Relaxed structures: Pm-3m LaZn(110) on F-43m SiC(110)

2 cells of LaZn(110) on 3 of SiC(110), with [1-10] along [1-1-2]; the film is strained by +0.8% and +0.8% in the plane and −0.7% along its normal. The learned potential PET-MAD placed the film on the substrate, for up to three pairs of terminations. DFT then relaxed up to 6 Å on each side of the interface, with the rest of the substrate held and the rest of the film rigid, and the same atoms of each slab alone.

The interface (36 C, 10 La, 36 Si and 10 Zn atoms), relaxed in r2SCAN+rVV10:
92
Lattice="3.0762 4.3503 0 -6.1523 4.3503 0 0 0 43.2" pbc="T T F"
C -0.002 1.129 6.87
C -3.079 5.479 6.87
C -0.002 5.479 6.87
Si -1.542 1.952 7.107
Si -4.618 6.303 7.107
Si -1.542 6.303 7.107
Si -0.001 0.003 8.339
Si -3.077 4.353 8.339
Si -0.001 4.353 8.339
C -4.616 3.291 8.376
C -1.54 3.291 8.376
C 1.536 3.291 8.376
C -0.002 1.084 9.921
Si -1.539 2.173 9.947
Si 1.537 2.173 9.947
C -3.078 5.435 9.921
C -0.002 5.435 9.921
Si -1.539 6.523 9.947
Si -0.001 0.002 11.461
C -4.616 3.267 11.465
C -1.54 3.267 11.465
C 1.536 3.267 11.465
Si -3.077 4.353 11.461
Si -0.001 4.353 11.461
C 0 1.088 13
Si -1.538 2.175 13
Si 1.538 2.175 13
C -3.076 5.438 13
C 0 5.438 13
Si -1.538 6.525 13
Si 0 0 14.538
C -4.614 3.263 14.538
C -1.538 3.263 14.538
C 1.538 3.263 14.538
Si -3.076 4.35 14.538
Si 0 4.35 14.538
C 0 1.088 16.076
Si -1.538 2.175 16.076
Si 1.538 2.175 16.076
C -3.076 5.438 16.076
C 0 5.438 16.076
Si -1.538 6.525 16.076
Si 0 0 17.614
C -4.614 3.263 17.614
C -1.538 3.263 17.614
C 1.538 3.263 17.614
Si -3.076 4.35 17.614
Si 0 4.35 17.614
Si -1.536 2.176 19.146
C -3.073 5.448 19.149
C -0.003 1.081 19.153
Si 1.533 2.174 19.162
C 0.003 5.44 19.154
Si -1.532 6.531 19.16
C -4.601 3.279 20.703
C -1.533 3.263 20.674
C 1.526 3.252 20.716
Si -3.06 4.365 20.683
Si -0.003 4.353 20.691
Si -3.082 8.685 20.688
C -0.015 1.058 22.223
Si -1.523 2.17 22.213
C -3.057 5.485 22.214
C 0.003 5.472 22.234
Si 1.516 2.145 22.272
Si -1.524 6.579 22.273
C -1.514 3.268 23.669
Si -2.995 4.341 23.684
Si 0.009 4.298 23.691
Si 2.997 4.263 23.728
C 1.499 3.172 23.831
C -4.591 3.336 23.846
Zn -1.57 6.278 25.424
Zn 1.507 4.253 25.805
La -4.642 5.429 25.91
La -1.567 3.046 26.032
La 0.012 5.319 28.592
La -3.071 7.538 28.589
Zn 0.036 2.069 28.745
Zn -3.126 4.236 28.74
La -1.541 3.152 31.258
Zn 1.535 4.24 31.258
La -4.618 5.327 31.258
Zn -1.541 6.415 31.258
La 0.008 5.33 33.801
La -3.068 7.505 33.801
Zn 0.007 2.073 33.95
Zn -3.069 4.249 33.95
Zn 1.541 4.241 36.342
Zn -1.535 6.416 36.342
La -1.54 3.157 36.444
La -4.616 5.332 36.444

The strained slab of Pm-3m LaZn(110) alone (10 La and 10 Zn atoms), relaxed in r2SCAN+rVV10:
20
Lattice="3.0762 4.3503 0 -6.1523 4.3503 0 0 0 24" pbc="T T F"
La -1.525 3.241 6.875
Zn 1.551 4.327 6.894
La -4.6 5.416 6.877
Zn -1.525 6.503 6.894
Zn 0.019 2.162 9.329
Zn -3.056 4.336 9.33
La 0.019 5.42 9.405
La -3.057 7.595 9.405
La -1.529 3.235 12.003
Zn 1.547 4.323 12.003
La -4.605 5.411 12.003
Zn -1.529 6.498 12.003
La 0.02 5.413 14.546
La -3.056 7.588 14.546
Zn 0.019 2.157 14.696
Zn -3.057 4.332 14.696
Zn 1.553 4.324 17.087
Zn -1.523 6.5 17.087
La -1.528 3.24 17.189
La -4.604 5.416 17.189
